Relaxed structures: Ccce AuSn4(010) on P4/nmm Bi2OS2(001)

2 cells of AuSn4(010) on 5 of Bi2OS2(001), with [10-1] along [120]; the film is strained by −4.1% and −4.4% in the plane and +5.0% along its normal. The learned potential PET-MAD placed the film on the substrate, for up to three pairs of terminations. DFT then relaxed up to 6 Å on each side of the interface, with the rest of the substrate held and the rest of the film rigid, and the same atoms of each slab alone.

The interface (8 Au, 40 Bi, 20 O, 40 S and 32 Sn atoms), relaxed in r2SCAN+rVV10:
140
Lattice="3.9508 7.9017 0 -7.9017 3.9508 0 0 0 51.2" pbc="T T F"
S -3.947 1.98 6.553
S 0.004 1.979 6.553
S -3.947 5.93 6.553
S 0.004 5.93 6.553
S -3.947 9.881 6.553
Bi -5.934 3.952 6.897
Bi -1.984 3.952 6.897
Bi 1.967 3.952 6.897
Bi -1.984 7.903 6.897
Bi 1.967 7.903 6.897
S -5.926 3.952 9.382
S -1.975 3.952 9.382
S 1.976 3.952 9.382
S -1.975 7.903 9.382
S 1.976 7.903 9.382
Bi -3.951 1.975 10.717
Bi 0 1.975 10.717
Bi -3.951 5.926 10.717
Bi 0 5.926 10.717
Bi -3.951 9.877 10.717
O 0 0 11.972
O -1.975 1.975 11.972
O -3.951 3.951 11.972
O 0 3.951 11.972
O -5.926 5.926 11.972
O -1.975 5.926 11.972
O 1.975 5.926 11.972
O -3.951 7.902 11.972
O 0 7.902 11.972
O -1.975 9.877 11.972
Bi -5.926 3.951 13.227
Bi -1.975 3.951 13.227
Bi 1.975 3.951 13.227
Bi -1.975 7.902 13.227
Bi 1.975 7.902 13.227
S -3.951 1.975 14.578
S 0 1.975 14.578
S -3.951 5.926 14.578
S 0 5.926 14.578
S -3.951 9.877 14.578
Bi -3.951 1.975 17.082
Bi 0 1.975 17.082
Bi -3.951 5.926 17.082
Bi 0 5.926 17.082
Bi -3.951 9.877 17.082
S -5.926 3.951 17.443
S -1.975 3.951 17.443
S 1.975 3.951 17.443
S -1.975 7.902 17.443
S 1.975 7.902 17.443
S -3.951 1.975 20.421
S 0 1.975 20.421
S -3.951 5.926 20.421
S 0 5.926 20.421
S -3.951 9.877 20.421
Bi -5.926 3.951 20.782
Bi -1.975 3.951 20.782
Bi 1.975 3.951 20.782
Bi -1.975 7.902 20.782
Bi 1.975 7.902 20.782
S -5.926 3.951 23.285
S -1.975 3.951 23.285
S 1.975 3.951 23.285
S -1.975 7.902 23.285
S 1.975 7.902 23.285
Bi -3.951 1.975 24.637
Bi 0 1.975 24.637
Bi -3.951 5.926 24.637
Bi 0 5.926 24.637
Bi -3.951 9.877 24.637
O 0 0 25.892
O -1.975 1.975 25.892
O -3.951 3.951 25.892
O 0 3.951 25.892
O -5.926 5.926 25.892
O -1.975 5.926 25.892
O 1.975 5.926 25.892
O -3.951 7.902 25.892
O 0 7.902 25.892
O -1.975 9.877 25.892
Bi -5.926 3.951 27.147
Bi -1.975 3.951 27.147
Bi 1.975 3.951 27.147
Bi -1.975 7.902 27.147
Bi 1.975 7.902 27.147
S -0.016 1.984 28.505
S -3.937 5.941 28.503
S 0 5.925 28.511
S -3.959 9.866 28.455
S 0.015 9.866 28.493
Bi -0.04 1.962 30.998
S -5.915 3.957 31.023
Bi -3.883 5.915 30.991
Bi -0.032 5.958 31.031
Bi -3.923 9.907 30.952
Bi 0.021 9.855 30.987
S -5.897 7.907 31.207
S -1.981 3.931 31.282
S -1.974 7.903 31.28
S 1.981 7.901 31.293
Au -6.093 3.795 33.545
Sn 2.122 4.423 33.903
Au -0.112 5.707 34.255
Sn -3.325 9.579 34.704
Sn -1.383 3.513 34.849
Sn -0.262 0.922 34.894
Sn -4.962 5.86 34.855
Sn -2.337 6.923 34.942
Sn 1.003 7.987 34.851
Sn -4.084 2.683 34.96
Sn 1.073 5.161 37.578
Sn -4.968 6.512 37.729
Sn -3.621 9.212 37.674
Sn -4.908 3.199 37.761
Sn -1.593 3.243 37.787
Sn -7.543 4.518 37.757
Sn -1.628 6.501 37.767
Sn 0.988 8.445 37.791
Au 0.665 2.884 39.368
Au -3.287 4.862 39.378
Au 2.64 6.837 39.378
Au -1.31 8.811 39.368
Sn -0.982 4.482 41.029
Sn -5.584 5.252 41.032
Sn 0.343 7.228 41.032
Sn -2.957 10.408 41.029
Sn -0.958 1.209 41.078
Sn -3.637 2.594 41.079
Sn -2.933 7.136 41.078
Sn -5.613 8.52 41.079
Sn -0.401 0.239 43.843
Sn -4.186 3.544 43.846
Sn 1.74 5.52 43.846
Sn -2.376 6.165 43.843
Sn -0.636 3.825 43.905
Sn -5.929 5.879 43.916
Sn -0.003 7.855 43.916
Sn -2.611 9.751 43.905
Au -2.294 1.89 44.632
Au -4.269 7.816 44.632

The strained slab of Ccce AuSn4(010) alone (8 Au and 32 Sn atoms), relaxed in r2SCAN+rVV10:
40
Lattice="3.9508 7.9017 0 -7.9017 3.9508 0 0 0 25.6" pbc="T T F"
Sn 0.813 3.191 7.146
Au -0.295 5.819 8.079
Sn 0.592 8.324 8.739
Sn -0.396 0.792 8.807
Sn -1.752 3.656 8.814
Sn -2.906 9.906 8.77
Au -4.356 3.006 8.92
Sn -2.573 6.972 8.869
Sn 2.149 5.187 8.998
Sn -5.168 5.657 8.956
Sn -4.871 3.193 11.712
Sn -7.6 4.552 11.746
Sn -1.677 6.523 11.714
Sn 0.942 8.479 11.724
Sn -3.573 9.227 11.734
Sn -1.635 3.265 11.756
Sn 1.021 5.216 11.764
Sn -4.943 6.546 11.795
Au 0.653 2.898 13.391
Au -3.299 4.875 13.4
Au 2.627 6.851 13.4
Au -1.322 8.824 13.391
Sn -0.97 1.223 15.1
Sn -3.65 2.608 15.101
Sn -0.994 4.495 15.051
Sn 2.277 4.583 15.101
Sn -5.596 5.266 15.054
Sn -2.945 7.149 15.1
Sn 0.33 7.241 15.054
Sn -2.969 10.421 15.051
Sn -0.413 0.253 17.866
Sn -4.198 3.558 17.869
Sn -0.648 3.838 17.927
Sn 1.728 5.533 17.869
Sn -5.941 5.893 17.939
Sn -2.389 6.179 17.866
Sn -0.015 7.868 17.939
Sn -2.624 9.764 17.927
Au -2.306 1.903 18.655
Au -4.282 7.83 18.655
